Relaxed structures from a DFT study of these cases:
- a layer of atomic O on the Si-terminated C54-TiSi2(111) surface; axes a < b < c, 4.4 O atoms/nm²
- subsurface interstitial O under the Si-terminated C54-TiSi2(111) surface; axes a < b < c
- inward diffusion of O at the Si-terminated C54-TiSi2(111) surface; axes a < b < c
- outward diffusion of O at the Si-terminated C54-TiSi2(111) surface; axes a < b < c
- the transition state for diffusion of O into the Si-terminated C54-TiSi2(111) surface; axes a < b < c

They can include metastable forms, forms that only their symmetry keeps from distorting, and reference structures, such as a clean host or a free molecule. Many lattices were held, and may come from another functional. Learned potentials proposed many of the starting structures, and made any amorphous part.

A slab (3 O, 36 Si and 18 Ti atoms), relaxed in rev-vdW-DF2 with the first 15 atoms held:
57
Lattice="7.6399 0 0 -3.5942 8.9087 0 0 0 24.4" pbc="T T F"
Si 1.923 2.756 5.5
Si -1.822 5.725 5.5
Si 2.073 8.695 5.5
Si 4.988 2.775 6.434
Si 1.243 5.744 6.434
Si -2.502 8.714 6.434
Ti 3.425 0.784 6.756
Ti -0.319 3.754 6.756
Ti 3.576 6.724 6.756
Ti 6.49 0.804 7.689
Ti 2.746 3.773 7.689
Ti -0.999 6.743 7.689
Si 1.183 1.783 8.011
Si 5.079 4.752 8.011
Si 1.334 7.722 8.011
Si 4.247 1.841 8.919
Si 0.517 4.789 8.937
Si 4.408 7.768 8.929
Si -1.086 2.861 9.209
Si 2.791 5.824 9.21
Si -0.944 8.801 9.195
Si 1.937 2.885 10.15
Si -1.788 5.796 10.139
Si 2.113 8.794 10.143
Ti 0.427 0.86 10.523
Ti 4.279 3.839 10.524
Ti 0.542 6.798 10.519
Ti 3.359 0.939 11.395
Ti 3.6 6.854 11.393
Ti -0.326 3.823 11.469
Si 5.808 1.835 11.655
Si -1.673 7.731 11.678
Si 2.052 4.82 11.768
Si 1.224 2.016 12.735
Si 5.092 4.913 12.718
Si 1.28 7.822 12.721
O 5.84 0.466 13.015
Si 3.559 2.931 13.03
Si -0.274 5.869 12.983
Si 4.014 8.87 13.057
Si 2.826 6.125 13.747
Si -0.812 8.856 13.714
Si -0.999 3.032 14.017
Ti 1.358 4.059 14.325
Ti -2.43 6.943 14.436
Ti 4.964 1.046 14.792
Ti 0.62 6.96 15.118
Ti 4.39 4.066 15.178
Ti 0.46 1.158 15.464
Si 2.769 2.201 15.492
Si -0.879 4.956 15.563
Si 2.966 8.017 15.563
Si 2.742 5.702 16.109
Si -0.926 8.767 16.07
Si 5.968 2.272 16.757
O 5.853 3.982 16.794
O -0.106 1.879 17.104

A slab (3 O, 36 Si and 18 Ti atoms), relaxed in rev-vdW-DF2 with the first 15 atoms held:
57
Lattice="7.6399 0 0 -3.5942 8.9087 0 0 0 24.4" pbc="T T F"
Si 1.923 2.756 5.5
Si -1.822 5.725 5.5
Si 2.073 8.695 5.5
Si 4.988 2.775 6.434
Si 1.243 5.744 6.434
Si -2.502 8.714 6.434
Ti 3.425 0.784 6.756
Ti -0.319 3.754 6.756
Ti 3.576 6.724 6.756
Ti 6.49 0.804 7.689
Ti 2.746 3.773 7.689
Ti -0.999 6.743 7.689
Si 1.183 1.783 8.011
Si 5.079 4.752 8.011
Si 1.334 7.722 8.011
Si 4.254 1.83 8.928
Si 0.519 4.786 8.923
Si 4.41 7.779 8.927
Si -1.107 2.853 9.22
Si 2.79 5.838 9.202
Si -0.947 8.802 9.21
Si 1.949 2.857 10.147
Si -1.793 5.808 10.133
Si 2.088 8.825 10.158
Ti 0.394 0.865 10.531
Ti 4.28 3.841 10.491
Ti 0.537 6.79 10.496
Ti 3.43 0.9 11.436
Ti -0.302 3.867 11.424
Ti 3.593 6.874 11.4
Si 2.059 4.816 11.714
Si -1.701 7.759 11.687
Si 5.788 1.863 11.78
Si 1.217 1.966 12.729
Si 5.126 4.856 12.689
Si 1.391 7.814 12.665
Si 3.529 2.947 12.987
Si -0.216 5.938 12.96
Si 3.684 8.894 13.02
Si 2.925 5.972 13.712
Si -0.972 8.875 13.698
Si -0.914 3.339 13.851
Ti 4.935 0.866 14.316
Ti 1.408 4.027 14.307
Ti -2.408 6.888 14.374
O 6.068 2.253 15.022
Ti 0.685 6.955 15.125
Ti 4.523 3.885 15.193
Ti 0.262 1.268 15.437
Si 3.028 7.977 15.444
Si 2.774 2.122 15.527
Si -0.8 5.045 15.597
Si -0.896 8.728 16.047
Si 2.869 5.658 16.063
O -1.596 4.155 16.868
O -0.098 1.941 17.147
Si 6.265 2.747 17.841

A slab (3 O, 36 Si and 18 Ti atoms), relaxed in rev-vdW-DF2 with the first 15 atoms held:
57
Lattice="7.6399 0 0 -3.5942 8.9087 0 0 0 24.4" pbc="T T F"
Si 1.923 2.756 5.5
Si -1.822 5.725 5.5
Si 2.073 8.695 5.5
Si 4.988 2.775 6.434
Si 1.243 5.744 6.434
Si -2.502 8.714 6.434
Ti 3.425 0.784 6.756
Ti -0.319 3.754 6.756
Ti 3.576 6.724 6.756
Ti 6.49 0.804 7.689
Ti 2.746 3.773 7.689
Ti -0.999 6.743 7.689
Si 1.183 1.783 8.011
Si 5.079 4.752 8.011
Si 1.334 7.722 8.011
Si 4.243 1.835 8.915
Si 0.536 4.808 8.919
Si 4.407 7.767 8.928
Si -1.074 2.906 9.153
Si 2.8 5.833 9.221
Si -0.948 8.792 9.209
Si 1.944 2.87 10.145
Si -1.807 5.81 10.158
Si 2.102 8.751 10.178
Ti 0.412 0.853 10.508
Ti 4.284 3.827 10.532
Ti 0.526 6.774 10.522
Ti 3.376 0.901 11.418
Si 5.759 1.89 11.421
Ti -0.281 3.893 11.413
Ti 3.567 6.888 11.44
Si 2.068 4.812 11.747
Si -1.705 7.737 11.721
Si 1.224 1.948 12.704
Si 5.182 4.788 12.756
Si 1.381 7.761 12.77
Si 3.46 2.933 13.011
Si -0.235 5.893 13.008
Si 3.795 8.888 13.044
O 6.072 1.497 13.127
Si -0.879 8.84 13.731
Si 2.906 5.927 13.792
Si -1.014 2.967 14.082
Ti 1.3 3.961 14.307
Ti -2.399 6.845 14.451
Ti 4.91 0.93 14.7
Ti 4.375 4.01 15.165
Ti 0.639 6.874 15.171
Si 2.967 7.94 15.42
Ti 0.484 1.025 15.481
Si 2.758 2.136 15.502
Si -0.893 4.945 15.656
Si -0.922 8.669 16.08
Si 2.685 5.596 16.16
Si 5.957 2.14 16.627
O 5.838 3.853 16.77
O -0.153 1.72 17.1

A slab (3 O, 36 Si and 18 Ti atoms), relaxed in rev-vdW-DF2 with the first 15 atoms held:
57
Lattice="7.6399 0 0 -3.5942 8.9087 0 0 0 24.4" pbc="T T F"
Si 1.923 2.756 5.5
Si -1.822 5.725 5.5
Si 2.073 8.695 5.5
Si 4.988 2.775 6.434
Si 1.243 5.744 6.434
Si -2.502 8.714 6.434
Ti 3.425 0.784 6.756
Ti -0.319 3.754 6.756
Ti 3.576 6.724 6.756
Ti 6.49 0.804 7.689
Ti 2.746 3.773 7.689
Ti -0.999 6.743 7.689
Si 1.183 1.783 8.011
Si 5.079 4.752 8.011
Si 1.334 7.722 8.011
Si 4.255 1.838 8.919
Si 0.524 4.792 8.929
Si 4.414 7.773 8.93
Si -1.094 2.875 9.189
Si 2.789 5.84 9.217
Si -0.942 8.801 9.21
Si 1.95 2.853 10.142
Si -1.796 5.805 10.132
Si 2.102 8.758 10.164
Ti 0.401 0.856 10.532
Ti 4.255 3.87 10.477
Ti 0.529 6.776 10.522
Ti 3.461 0.878 11.43
Ti 3.558 6.883 11.444
Si 5.733 1.932 11.484
Ti -0.314 3.83 11.459
Si -1.667 7.722 11.675
Si 2.052 4.801 11.753
Si 1.358 1.978 12.632
Si 5.098 4.892 12.688
Si 1.353 7.813 12.752
Si 3.594 2.906 12.97
Si -0.251 5.879 12.992
Si 3.965 8.852 12.971
Si -0.937 8.851 13.735
Si -1.087 2.993 13.839
Si 2.836 5.948 13.802
O 6.61 1.116 13.937
Ti 1.296 3.948 14.283
Ti -2.476 6.891 14.406
Ti 4.829 0.85 14.848
Ti 4.394 3.894 15.151
Ti 0.593 6.844 15.159
Ti 0.35 1.028 15.497
Si 2.674 2.073 15.462
Si -0.932 4.875 15.588
Si 2.935 7.769 15.637
Si -1.021 8.614 16.098
Si 2.665 5.469 16.162
O 5.806 3.902 16.793
Si 5.842 2.179 16.884
O -0.197 1.782 17.114

A slab (3 O, 36 Si and 18 Ti atoms), relaxed in rev-vdW-DF2 with the first 15 atoms held:
57
Lattice="7.6399 0 0 -3.5942 8.9087 0 0 0 24.4" pbc="T T F"
Si 1.923 2.756 5.5
Si -1.822 5.725 5.5
Si 2.073 8.695 5.5
Si 4.988 2.775 6.434
Si 1.243 5.744 6.434
Si -2.502 8.714 6.434
Ti 3.425 0.784 6.756
Ti -0.319 3.754 6.756
Ti 3.576 6.724 6.756
Ti 6.49 0.804 7.689
Ti 2.746 3.773 7.689
Ti -0.999 6.743 7.689
Si 1.183 1.783 8.011
Si 5.079 4.752 8.011
Si 1.334 7.722 8.011
Si 4.263 1.845 8.913
Si 0.527 4.807 8.938
Si 4.412 7.773 8.93
Si -1.073 2.884 9.177
Si 2.8 5.824 9.224
Si -0.941 8.814 9.217
Si 1.933 2.867 10.145
Si -1.803 5.796 10.143
Si 2.125 8.775 10.075
Ti 0.398 0.856 10.535
Ti 0.535 6.803 10.527
Ti 4.281 3.807 10.552
Ti 3.571 6.888 11.423
Ti 3.416 0.935 11.464
Si 5.841 1.853 11.529
Ti -0.336 3.847 11.469
Si 2.028 4.821 11.748
Si -1.664 7.742 11.662
O 5.182 0.739 12.748
Si 1.19 1.998 12.737
Si 5.132 4.877 12.739
Si 1.461 7.812 12.746
Si 3.414 3.042 13.023
Si -0.268 5.913 12.978
Si 4.067 8.76 13.073
Si 2.899 5.967 13.767
Si -0.956 8.807 13.776
Si -1.033 3.001 13.974
Ti 1.313 4.024 14.325
Ti -2.414 6.849 14.505
Ti 4.853 0.994 14.729
Ti 0.597 6.982 15.114
Ti 4.362 4.042 15.182
Ti 0.41 1.1 15.381
Si 2.93 8.006 15.387
Si 2.718 2.185 15.533
Si -0.882 4.898 15.574
Si 2.686 5.692 16.129
Si -0.977 8.742 16.143
Si 5.928 2.188 16.735
O 5.826 3.904 16.769
O -0.146 1.796 17.054

A slab (3 O, 36 Si and 18 Ti atoms), relaxed in rev-vdW-DF2 with the first 15 atoms held:
57
Lattice="7.6399 0 0 -3.5942 8.9087 0 0 0 24.4" pbc="T T F"
Si 1.923 2.756 5.5
Si -1.822 5.725 5.5
Si 2.073 8.695 5.5
Si 4.988 2.775 6.434
Si 1.243 5.744 6.434
Si -2.502 8.714 6.434
Ti 3.425 0.784 6.756
Ti -0.319 3.754 6.756
Ti 3.576 6.724 6.756
Ti 6.49 0.804 7.689
Ti 2.746 3.773 7.689
Ti -0.999 6.743 7.689
Si 1.183 1.783 8.011
Si 5.079 4.752 8.011
Si 1.334 7.722 8.011
Si 4.259 1.831 8.927
Si 0.519 4.789 8.922
Si 4.407 7.776 8.925
Si -1.101 2.856 9.222
Si 2.789 5.841 9.2
Si -0.949 8.802 9.198
Si 1.933 2.88 10.132
Si -1.793 5.798 10.134
Si 2.077 8.815 10.18
Ti 0.402 0.87 10.517
Ti 4.282 3.835 10.504
Ti 0.536 6.766 10.492
Ti 3.426 0.937 11.396
Ti -0.289 3.882 11.428
Ti 3.573 6.876 11.412
Si 2.056 4.808 11.713
Si -1.722 7.743 11.664
Si 5.85 1.908 11.779
Si 1.302 1.947 12.719
Si 5.176 4.881 12.679
Si 1.531 7.51 12.791
Si 7.279 0.045 13.005
Si 3.544 3.01 12.969
Si -0.242 5.883 13.004
O 4.141 0.008 13.129
Si -1.128 8.885 13.729
Si 3.005 5.836 13.789
Si -0.988 3.002 13.942
Ti 1.355 3.986 14.317
Ti -2.381 6.858 14.436
Ti 5.11 1.057 14.566
Ti 4.423 4.002 15.149
Ti 0.657 6.787 15.203
Si 2.959 7.936 15.347
Ti 0.461 1.073 15.371
Si 2.832 2.077 15.41
Si -0.862 4.871 15.583
Si -0.892 8.67 16.077
Si 2.742 5.613 16.16
Si 6 2.145 16.693
O 5.878 3.857 16.76
O -0.073 1.76 17.039
